Relaxed structures: amorphous Zr74Si26

A learned potential made each cell by melting and quenching, and DFT then relaxed it at 0 K.

A cell of the glass, with its volume free (26 Si and 74 Zr atoms), relaxed in r2SCAN:
100
Lattice="12.7493 0 0 0 12.7493 0 0 0 12.7493" pbc="T T T"
Zr 11.279 2.369 0.044
Zr 4.392 8.182 0.003
Zr 12.152 9.075 0.039
Zr 2.283 10.475 0.295
Zr 12.398 5.745 0.393
Si 6.616 9.751 0.367
Zr 9.328 9.919 0.41
Zr 12.672 12.457 0.406
Zr 8.212 2.149 0.676
Zr 1.517 2.621 0.699
Si 9.825 12.68 0.796
Si 1.784 7.787 0.958
Zr 5.579 3.57 1.122
Si 5.874 0.839 1.636
Zr 2.871 5.345 1.71
Si 2.285 0.01 1.779
Si 5.472 6.316 1.784
Si 10.53 4.272 1.915
Zr 10.062 7.095 1.915
Zr 4.666 11.149 1.978
Zr 7.08 8.323 2.562
Zr 7.896 11.865 2.578
Zr 7.956 5.091 2.74
Zr 11.332 11.144 2.671
Zr 10.295 1.74 3.023
Zr 1.471 10.256 3.025
Zr 3.665 2.089 3.133
Zr 0.421 4.001 3.068
Zr 0.236 7.182 3.124
Zr 3.68 8.051 3.21
Si 9.44 9.405 3.204
Zr 0.617 0.949 3.658
Zr 6.856 2.474 3.689
Si 3.014 12.355 4.061
Zr 5.033 5.148 4.156
Si 5.972 10.149 4.172
Si 2.314 5.9 4.378
Zr 11.084 5.058 4.486
Zr 5.701 12.733 4.691
Zr 9.061 7.132 4.873
Si 8.43 0.712 5
Si 1.558 8.46 5.117
Si 11.767 2.43 5.279
Zr 11.485 9.089 5.252
Zr 10.949 12.464 5.325
Zr 6.323 7.821 5.416
Zr 8.386 10.636 5.378
Zr 3.61 10.172 5.488
Si 4.921 2.864 5.648
Zr 9.079 3.452 5.56
Zr 2.048 3.574 5.747
Zr 0.908 11.397 5.71
Zr 3.398 0.834 6.494
Zr 0.396 6.4 6.591
Zr 3.681 6.941 6.62
Zr 6.558 5.142 6.981
Zr 6.983 1.644 7.15
Zr 5.846 10.492 7.243
Zr 0.509 1.098 7.425
Zr 12.035 3.888 7.536
Zr 10.083 5.909 7.463
Zr 8.571 8.737 7.503
Zr 10.159 1.413 7.835
Zr 1.156 9.082 7.789
Si 11.295 8.359 7.922
Zr 11.427 11.174 7.973
Si 6.044 7.774 8.111
Zr 2.769 11.49 8.105
Si 8.485 3.702 8.316
Zr 4.717 3.074 8.453
Zr 8.249 11.787 8.518
Zr 1.838 4.039 8.8
Si 2.073 6.799 8.878
Si 2.707 1.251 9.377
Zr 3.984 9.122 9.405
Zr 8.269 6.399 9.623
Zr 5.288 12.689 9.626
Zr 4.688 6.113 9.689
Zr 12.147 6.567 9.91
Si 12.21 9.559 10.014
Zr 9.624 9.205 10.146
Zr 8.276 1.577 10.174
Zr 10.53 3.714 10.156
Zr 6.703 9.514 10.3
Zr 0.062 1.501 10.374
Zr 1.31 11.576 10.51
Zr 6.773 4.156 10.665
Zr 10.521 12.083 10.883
Zr 1.718 8.57 11
Si 0.338 4.034 11.178
Zr 3.603 3.271 11.274
Zr 2.228 5.885 11.524
Si 5.981 1.807 11.715
Si 4.68 10.79 11.701
Si 10.149 7.293 11.93
Zr 7.275 12.149 12.137
Zr 3.682 0.498 12.328
Si 4.844 5.558 12.285
Zr 9.202 4.863 12.457
Zr 7.31 7.041 12.455

A cell of the glass, with its volume free (26 Si and 74 Zr atoms), relaxed in r2SCAN:
100
Lattice="12.7527 0 0 0 12.7527 0 0 0 12.7527" pbc="T T T"
Zr 10.976 9.19 0.027
Zr 8.81 11.42 0.023
Zr 11.764 12.138 0.107
Zr 4.116 0.703 0.225
Zr 8.331 7.669 0.467
Zr 4.901 10.33 0.578
Zr 0.903 4.971 0.87
Si 0.142 7.628 0.996
Zr 2.834 8.072 1.034
Si 1.325 0.19 1.082
Si 6.671 5.693 1.245
Zr 11.734 2.412 1.346
Zr 5.97 3.095 1.322
Zr 3.961 5.275 1.448
Zr 0.776 10.171 1.703
Zr 2.507 2.493 1.848
Zr 8.896 4.344 2.046
Zr 6.579 12.624 1.953
Zr 5.574 7.896 2.352
Si 10.933 10.782 2.435
Zr 8.264 9.796 2.576
Zr 9.395 0.373 2.7
Si 11.467 4.839 2.694
Zr 3.231 11.907 2.724
Zr 10.769 7.773 2.778
Si 4.751 1.442 3.079
Si 8.106 7.072 3.13
Si 5.626 10.503 3.321
Zr 12.738 0.247 3.546
Zr 0.714 7.073 3.648
Zr 0.96 3.628 3.803
Zr 3.125 6.126 3.934
Zr 6.237 5.323 4.033
Zr 3.3 9.293 4.043
Zr 7.374 2.472 4.079
Zr 10.697 2.625 4.398
Si 7.526 11.535 4.448
Si 2.552 1.172 4.576
Zr 0.09 9.917 4.611
Zr 4.046 3.47 4.754
Si 9.324 8.321 4.942
Si 11.916 5.139 5.079
Zr 9.138 5.55 5.185
Zr 6.618 8.641 5.222
Zr 10.068 10.91 5.225
Zr 5.196 12.671 5.323
Zr 2.346 11.619 6.101
Zr 8.224 0.61 6.226
Si 12.498 12.214 6.185
Zr 11.595 7.484 6.271
Zr 4.434 6.656 6.379
Zr 1.895 8.352 6.36
Zr 0.751 2.111 6.496
Si 9.073 3.142 6.538
Zr 1.418 5.367 6.664
Zr 6.354 3.449 6.82
Si 6.997 6.304 6.842
Si 4.357 9.822 6.773
Zr 6.968 10.805 7.291
Si 3.845 4.307 7.396
Zr 10.789 1.042 7.495
Zr 3.605 1.452 7.484
Zr 11.396 4.235 7.587
Zr 8.924 8.397 7.633
Zr 12.105 10.091 7.857
Si 9.615 11.283 7.893
Si 6.167 0.735 7.97
Zr 8.766 5.199 8.542
Si 0.638 7.4 8.493
Zr 5.702 8.292 8.663
Zr 2.278 9.834 8.919
Zr 1.028 12.735 8.893
Zr 8.354 2.414 9.136
Zr 2.258 3.218 9.176
Zr 3.13 6.528 9.228
Si 12.426 2.317 9.25
Zr 5.74 5.013 9.297
Zr 11.007 6.968 9.633
Zr 4.667 11.585 9.603
Zr 7.882 12.301 9.738
Zr 9.873 9.891 10.218
Zr 10.816 0.244 10.346
Zr 0.439 5.037 10.309
Si 3.126 0.953 10.431
Zr 5.708 1.93 10.433
Zr 8.228 7.13 10.486
Si 12.624 10.67 10.472
Si 3.901 9.083 10.937
Zr 10.614 3.477 10.963
Zr 0.841 8.124 11.205
Zr 6.876 9.61 11.198
Zr 0.869 1.892 11.709
Zr 7.623 4.409 11.677
Zr 3.593 3.63 11.767
Zr 2.204 11.224 11.794
Si 2.62 6.108 11.864
Zr 5.35 6.87 11.865
Si 6.321 12.297 11.904
Zr 8.285 1.58 12.506
Zr 10.909 6.011 12.676

A cell of the glass, with its volume free (26 Si and 74 Zr atoms), relaxed in r2SCAN:
100
Lattice="12.7517 0 0 0 12.7517 0 0 0 12.7517" pbc="T T T"
Si 9.823 10.207 0.138
Zr 4.078 12.375 0.254
Zr 11.354 3.261 0.406
Zr 3.385 5.45 0.55
Si 6.046 1.509 0.678
Zr 12.652 9.207 0.739
Zr 7.6 11.959 0.756
Zr 10.09 7.558 0.873
Zr 10.551 0.116 0.964
Zr 12.64 6.094 1.211
Si 7.557 6.701 1.303
Si 2.205 7.782 1.407
Si 5.648 10.213 1.375
Zr 3.588 2.508 1.513
Si 1.132 3.684 1.508
Zr 6.404 4.224 1.462
Zr 0.772 11.589 1.502
Zr 5.011 7.558 2.04
Zr 3.213 10.254 2.489
Zr 0.229 1.303 2.576
Zr 8.083 9.096 2.572
Zr 7.99 1.77 2.763
Zr 9.312 4.926 2.842
Zr 10.808 10.358 2.844
Si 2.739 0.187 2.916
Si 10.5 2.289 2.876
Zr 5.455 0.194 3.016
Si 4.539 4.907 3.33
Zr 2.054 5.702 3.289
Si 8.122 11.819 3.545
Zr 12.231 4.151 3.67
Zr 0.882 8.707 3.738
Zr 6.877 6.462 3.929
Zr 10.808 7.499 3.984
Zr 2.394 2.593 4.281
Zr 5.839 10.114 4.282
Zr 10.64 12.7 4.499
Zr 6.477 3.649 4.86
Zr 4.044 7.374 4.963
Zr 0.977 11.838 4.961
Si 3.101 9.89 5.148
Si 12.68 1.671 5.279
Si 11.641 9.91 5.404
Zr 3.967 12.317 5.524
Zr 9.834 2.765 5.627
Zr 8.802 10.046 5.614
Zr 7.038 0.706 5.733
Si 10.96 5.351 5.69
Zr 0.885 6.376 5.734
Si 4.525 2.106 5.802
Si 6.681 8.199 6.022
Zr 8.538 6.233 6.253
Zr 3.448 4.552 6.395
Zr 0.219 3.805 6.833
Zr 1.206 9.006 6.785
Si 9.382 12.742 6.805
Zr 2.17 1.443 7.261
Si 7.735 3.611 7.293
Si 3.232 7.046 7.449
Zr 11.057 7.646 7.428
Zr 4.812 9.594 7.371
Zr 11.778 0.842 7.719
Zr 5.947 6.139 7.732
Zr 10.919 10.695 7.99
Zr 7.23 11.693 8.111
Zr 2.074 11.315 8.188
Zr 5.288 2.699 8.293
Zr 10.231 4.569 8.26
Si 4.57 12.599 8.293
Zr 7.993 8.924 8.432
Zr 0.971 6.142 8.745
Zr 8.915 1.603 8.906
Si 2.478 3.603 8.9
Si 0.206 9.201 9.29
Zr 2.945 8.7 9.559
Si 0.761 0.271 9.743
Zr 12.642 2.85 9.76
Zr 3.88 5.731 9.843
Zr 8.38 6.755 9.821
Si 5.707 8.147 9.92
Zr 7.376 4.047 10.027
Zr 3.168 1.176 10.336
Zr 5.22 10.833 10.351
Zr 6.347 0.742 10.573
Zr 10.531 8.681 10.578
Si 10.075 3.392 10.664
Zr 8.957 11.701 10.711
Zr 11.549 5.678 10.895
Zr 12.006 11.174 11.089
Si 10.871 1.125 11.185
Zr 1.052 7.59 11.432
Zr 2.026 10.972 11.421
Zr 1.53 4.355 11.539
Zr 4.864 3.249 11.596
Zr 6.003 6.19 11.844
Zr 7.401 8.944 12.144
Zr 8.947 5.199 12.317
Zr 4.041 8.754 12.301
Zr 0.906 1.189 12.37
Zr 8.43 2.092 12.356

A cell of the glass, with its volume free (26 Si and 74 Zr atoms), relaxed in r2SCAN:
100
Lattice="12.7548 0 0 0 12.7548 0 0 0 12.7548" pbc="T T T"
Zr 12.475 12.182 0
Zr 5.632 12.055 0.123
Zr 2.56 7.985 0.28
Si 0.114 9.243 0.439
Zr 4.682 2.378 0.479
Si 7.491 1.385 0.569
Zr 5.556 6.702 0.648
Zr 10.61 4.694 0.946
Zr 7.133 3.967 1
Si 8.776 9.196 1.184
Zr 2.704 10.544 1.264
Zr 10.933 7.547 1.482
Zr 8.664 11.88 1.452
Si 2.523 3.874 1.583
Zr 0.052 2.298 1.739
Zr 0.576 5.659 1.686
Zr 6.173 9.412 2.148
Zr 8.067 6.646 2.158
Zr 11.241 10.439 2.232
Si 11.103 0.301 2.348
Zr 9.514 2.52 2.541
Si 2.873 1.759 2.561
Zr 3.176 6.286 2.793
Zr 1.154 12.479 3.009
Zr 1.111 8.73 3.125
Zr 4.432 12.263 3.073
Zr 6.848 1.456 3.213
Zr 4.819 3.808 3.246
Si 11.609 4.073 3.614
Si 7.602 4.188 3.686
Si 4.06 8.793 3.689
Si 7.031 11.463 3.718
Zr 8.789 9.34 3.927
Si 11.274 8.415 4.019
Zr 1.572 3.716 4.244
Zr 9.674 5.994 4.339
Zr 6.105 6.712 4.373
Zr 9.365 12.633 4.542
Zr 12.097 1.561 4.701
Zr 0.059 6.385 4.713
Zr 2.62 10.593 5.095
Zr 11.962 10.903 5.096
Zr 3.587 1.387 5.214
Zr 9.168 2.617 5.713
Zr 3.047 7.189 5.677
Zr 5.878 9.733 5.782
Zr 6.433 0.21 6.016
Zr 6.391 3.555 5.963
Si 0.82 8.757 6.03
Si 8.075 7.906 6.122
Si 1.228 12.68 6.066
Zr 3.88 4.339 6.22
Zr 11.526 4.216 6.572
Zr 10.772 7.937 6.651
Si 1.328 5.094 6.759
Zr 9.493 10.647 6.878
Zr 11.538 0.699 7.327
Zr 1.503 2.359 7.283
Zr 8.634 5.439 7.282
Zr 5.738 7.001 7.436
Si 8.88 0.399 7.486
Zr 3.993 11.787 7.482
Zr 0.216 10.72 7.819
Si 7.243 2.029 8.032
Zr 3.052 9.003 8.018
Zr 4.597 1.82 8.083
Zr 0.416 7.293 8.324
Zr 3.117 5.769 8.703
Si 5.644 9.628 8.73
Zr 8.341 8.858 8.812
Zr 6.003 4.407 8.892
Zr 9.705 2.748 9.012
Si 11.076 9.169 9.106
Zr 6.804 12.092 9.16
Zr 0.424 4.394 9.321
Zr 1.954 0.029 9.504
Zr 10.45 6.336 9.643
Si 7.594 6.492 9.556
Zr 10.309 11.958 9.798
Zr 12.321 1.447 10.225
Zr 3.328 2.963 10.326
Si 2.277 7.774 10.363
Zr 5.123 7.418 10.482
Si 4.504 0.473 10.598
Zr 3.735 10.56 10.595
Zr 0.607 9.983 10.671
Zr 6.742 2.07 10.802
Si 11.164 3.975 11.064
Zr 8.423 4.477 11.163
Si 5.557 4.462 11.558
Zr 12.647 6.616 11.605
Zr 7.234 9.872 11.587
Si 8.17 12.452 11.576
Zr 10.458 9.629 11.813
Zr 0.89 3.327 12.146
Zr 3.002 5.385 12.056
Zr 8.563 7.171 12.068
Zr 10.07 1.75 12.269
Si 4.865 9.304 12.605
Zr 2.535 0.455 12.751

A cell of the glass, with its volume free (26 Si and 74 Zr atoms), relaxed in r2SCAN:
100
Lattice="12.7479 0 0 0 12.7479 0 0 0 12.7479" pbc="T T T"
Zr 8.094 12.717 0.137
Zr 4.971 12.17 0.443
Si 8.261 2.853 0.544
Zr 0.391 8.294 0.462
Zr 6.719 9.655 0.46
Zr 9.812 9.314 0.598
Si 10.872 6.658 0.702
Si 2.391 0.113 0.874
Zr 3.212 2.751 0.927
Zr 6.048 4.536 1.012
Zr 7.916 6.909 1.338
Zr 12.097 11.313 1.262
Zr 10.573 1.381 1.442
Si 6.013 1.781 1.363
Si 0.098 2.972 1.765
Zr 4.582 7.668 1.899
Zr 2.637 10.35 1.943
Zr 10.01 4.468 2.064
Zr 0.675 5.643 2.247
Si 3.453 5.096 2.333
Si 5.3 10.355 2.772
Zr 4.268 0.318 3.034
Zr 0.89 0.563 3.021
Si 10.008 10.371 3.048
Zr 7.608 11.986 3.073
Zr 11.142 7.851 3.174
Si 1.399 8.141 3.19
Zr 8.032 2.355 3.266
Zr 7.571 8.902 3.501
Zr 4.937 3.254 3.634
Si 8.948 6.453 3.748
Zr 1.871 3.284 3.997
Zr 11.473 2.688 4.102
Zr 0.101 10.425 4.063
Zr 6.278 6.098 4.184
Zr 10.717 12.651 4.26
Si 2.579 11.586 4.539
Zr 2.574 6.127 4.746
Zr 3.85 8.792 4.809
Si 6.118 1.019 4.899
Zr 9.078 4.291 5.323
Zr 5.652 11.152 5.431
Zr 11.875 5.345 5.638
Zr 9.279 10.425 5.681
Zr 3.579 1.109 5.908
Zr 8.524 0.867 5.954
Si 3.637 3.879 6.031
Zr 0.169 8.162 5.982
Zr 9.531 7.537 6.092
Zr 0.414 0.431 6.195
Si 6.608 8.471 6.201
Zr 6.401 3.352 6.381
Si 11.936 10.819 6.591
Si 7.348 5.88 6.783
Zr 4.754 6.192 6.924
Zr 2.108 10.557 6.924
Zr 10.949 2.605 6.975
Zr 1.307 2.935 7.132
Si 2.627 7.865 7.166
Zr 1.492 5.535 7.758
Si 4.509 11.613 7.805
Si 11.769 6.875 8.027
Zr 6.174 0.894 8.098
Zr 7.336 10.664 8.141
Zr 10.089 12.44 8.11
Zr 9.472 5.403 8.261
Zr 4.747 8.953 8.41
Zr 10.696 9.335 8.463
Zr 2.544 0.634 8.611
Zr 8.507 2.566 8.627
Zr 4.203 3.263 8.638
Zr 7.744 7.654 8.842
Zr 0.149 11.447 9.117
Zr 12.427 1.537 9.333
Zr 6.466 4.803 9.316
Zr 11.736 4.407 9.41
Zr 1.092 8.549 9.506
Si 2.93 10.755 9.555
Zr 3.51 6.394 9.7
Si 8.109 0.209 10.127
Zr 1.844 3.605 10.431
Zr 5.559 11.744 10.438
Si 6.399 9.247 10.526
Si 0.822 6.103 10.609
Zr 8.956 10.313 10.638
Zr 10.893 7.246 10.712
Zr 3.37 1.019 11.198
Zr 9.923 2.294 11.183
Si 11.829 9.758 11.222
Zr 6.369 2.16 11.335
Zr 10.877 12.367 11.286
Si 4.374 4.2 11.401
Zr 8.777 5.118 11.558
Si 8.25 7.885 11.564
Zr 5.746 6.774 11.683
Zr 3.821 9.107 11.669
Zr 1.483 11.092 11.815
Zr 0.363 1.363 12.265
Zr 12.131 4.504 12.365
Zr 2.751 6.112 12.615

A cell of the glass, with its volume free (26 Si and 74 Zr atoms), relaxed in r2SCAN:
100
Lattice="12.755 0 0 0 12.755 0 0 0 12.755" pbc="T T T"
Si 9.881 1.728 0.124
Zr 9.4 11.795 0.403
Zr 6.965 9.595 0.596
Zr 9.112 6.772 0.759
Zr 1.182 5.314 0.887
Si 6.708 12.551 1.005
Zr 5.93 4.76 1.41
Zr 10.83 3.883 1.481
Si 3.317 1.108 1.785
Zr 1.887 9.307 1.781
Zr 7.985 2.064 1.891
Zr 4.517 7.578 1.919
Si 9.252 9.204 1.956
Zr 4.408 11.38 2
Zr 1.047 12.301 2.014
Zr 0.774 2.499 2.322
Si 8.394 4.723 2.297
Zr 11.437 10.554 2.334
Zr 11.599 7.442 2.43
Zr 10.901 0.767 2.504
Zr 3.542 3.724 2.639
Zr 7.449 7.314 3.153
Si 5.842 9.551 3.183
Zr 5.721 1.216 3.35
Si 12.555 5.015 3.281
Zr 7.958 11.361 3.278
Zr 1.901 6.766 3.476
Si 2.458 11.142 4.049
Si 11.617 2.878 4.192
Zr 3.003 1.01 4.385
Zr 6.84 3.965 4.377
Zr 9.976 5.259 4.413
Zr 0.324 9.563 4.503
Si 10.463 11.623 4.722
Zr 4.695 5.895 4.752
Zr 9.817 8.75 4.833
Zr 3.667 8.792 4.795
Zr 9.147 1.615 4.908
Zr 0.024 0.419 5.083
Zr 1.405 3.874 5.247
Si 7.077 9.329 5.239
Zr 5.141 11.459 5.212
Si 4.277 3.222 5.348
Zr 12.361 6.864 5.507
Zr 7.498 6.72 6.056
Si 2.473 6.324 6.162
Zr 5.98 1.287 6.41
Si 8.727 4.035 6.495
Zr 8.35 11.482 6.454
Zr 2.061 11.288 6.814
Si 10.626 0.242 6.894
Zr 11.334 3.082 6.977
Zr 2.466 1.491 7.118
Zr 11.455 10.298 7.101
Zr 6.12 4.329 7.338
Zr 1.345 8.619 7.288
Zr 10.086 6.379 7.401
Zr 5.404 9.44 7.438
Si 4.374 12.187 7.925
Zr 8.53 1.623 7.992
Zr 3.39 4.098 7.99
Zr 0.702 5.67 7.988
Zr 8.604 9.074 8.422
Zr 3.934 6.995 8.464
Zr 12.676 0.307 8.704
Si 6.775 6.846 8.651
Zr 6.875 11.856 8.837
Si 11.294 4.649 9.121
Zr 8.565 4.473 9.279
Zr 5.771 2.047 9.397
Zr 0.719 2.917 9.448
Zr 11.527 7.833 9.421
Zr 10.015 11.746 9.445
Zr 3.304 10.035 9.704
Si 1.594 7.814 9.841
Zr 2.885 0.515 9.903
Zr 0.242 10.364 9.968
Zr 10.526 2.328 10.329
Si 3.576 3.118 10.503
Zr 5.869 8.654 10.494
Zr 5.515 5.152 10.557
Zr 1.715 5.203 10.751
Zr 8.433 7.163 10.83
Si 8.017 10.502 10.947
Zr 7.847 0.854 11.263
Zr 5.351 11.779 11.422
Zr 11.086 5.634 11.562
Zr 3.424 7.186 11.907
Zr 10.321 9.257 11.983
Zr 12.227 0.518 12.098
Si 12.582 3.403 12.139
Zr 8.15 4.009 12.231
Zr 0.267 7.929 12.272
Zr 2.287 11.645 12.266
Zr 2.093 2.111 12.43
Si 3.655 4.42 12.607
Si 6.403 6.894 12.618
Zr 5.213 1.995 12.685
Si 4.195 9.666 12.652
Si 12.575 10.614 12.722
